Relaxed structures from a DFT study of a free-standing 1.21 nm diameter [100] nanowire of Rh (Fm-3m); 32 atoms per repeat

They can include metastable forms, forms that only their symmetry keeps from distorting, and reference structures, such as a clean host or a free molecule. Many lattices were held, and may come from another functional.

A wire (32 Rh atoms), relaxed in PBEsol:
32
Lattice="3.8045 0 0 0 22.1 0 0 -11.05 19.1392" pbc="T F F"
Rh 0 4.216 4.382
Rh 0 6.834 4.382
Rh 1.902 5.525 5.533
Rh 1.902 2.916 5.674
Rh 1.902 8.134 5.674
Rh 0 4.227 6.922
Rh 0 6.823 6.922
Rh 0 1.63 6.96
Rh 0 9.42 6.96
Rh 1.902 0.337 8.261
Rh 1.902 2.877 8.272
Rh 1.902 5.525 8.253
Rh 1.902 8.173 8.272
Rh 1.902 10.713 8.261
Rh 0 1.489 9.57
Rh 0 4.208 9.57
Rh 0 6.842 9.57
Rh 0 9.561 9.57
Rh 1.902 0.337 10.878
Rh 1.902 2.877 10.868
Rh 1.902 5.525 10.886
Rh 1.902 8.173 10.868
Rh 1.902 10.713 10.879
Rh 0 1.63 12.179
Rh 0 4.227 12.217
Rh 0 6.823 12.217
Rh 0 9.42 12.179
Rh 1.902 2.916 13.465
Rh 1.902 8.134 13.465
Rh 1.902 5.525 13.606
Rh 0 4.216 14.757
Rh 0 6.834 14.757

A wire (32 Rh atoms), relaxed in r2SCAN:
32
Lattice="3.8045 0 0 0 22.1 0 0 -11.05 19.1392" pbc="T F F"
Rh 0 4.205 4.337
Rh 0 6.845 4.337
Rh 1.902 5.525 5.497
Rh 1.902 2.888 5.642
Rh 1.902 8.162 5.642
Rh 0 1.598 6.933
Rh 0 4.218 6.895
Rh 0 6.832 6.895
Rh 0 9.452 6.932
Rh 1.902 0.293 8.249
Rh 1.902 5.525 8.242
Rh 1.902 10.757 8.249
Rh 1.902 2.851 8.262
Rh 1.902 8.199 8.262
Rh 0 1.453 9.57
Rh 0 4.198 9.57
Rh 0 6.852 9.57
Rh 0 9.597 9.57
Rh 1.902 0.293 10.89
Rh 1.902 2.851 10.877
Rh 1.902 5.525 10.897
Rh 1.902 8.199 10.877
Rh 1.902 10.757 10.89
Rh 0 1.598 12.207
Rh 0 4.218 12.244
Rh 0 6.832 12.244
Rh 0 9.452 12.207
Rh 1.902 2.888 13.497
Rh 1.902 8.162 13.497
Rh 1.902 5.525 13.642
Rh 0 4.205 14.802
Rh 0 6.845 14.802

A wire (32 Rh atoms, net moment 3.9 μB), relaxed in r2SCAN:
32
Lattice="3.8045 0 0 0 22.1 0 0 -11.05 19.1392" pbc="T F F"
Rh 0 4.2 4.33
Rh 0 6.85 4.33
Rh 1.902 5.525 5.5
Rh 1.902 2.884 5.634
Rh 1.902 8.166 5.634
Rh 0 1.59 6.935
Rh 0 4.216 6.895
Rh 0 6.834 6.895
Rh 0 9.46 6.934
Rh 1.902 0.28 8.236
Rh 1.902 5.525 8.233
Rh 1.902 10.77 8.236
Rh 1.902 2.851 8.26
Rh 1.902 8.199 8.259
Rh 0 1.456 9.57
Rh 0 4.198 9.565
Rh 0 6.852 9.565
Rh 0 9.594 9.57
Rh 1.902 0.28 10.902
Rh 1.902 2.856 10.883
Rh 1.902 5.525 10.896
Rh 1.902 8.194 10.883
Rh 1.902 10.77 10.902
Rh 0 1.588 12.197
Rh 0 4.215 12.239
Rh 0 6.835 12.238
Rh 0 9.462 12.197
Rh 1.902 2.898 13.512
Rh 1.902 8.152 13.512
Rh 1.902 5.525 13.637
Rh 0 4.188 14.823
Rh 0 6.862 14.823
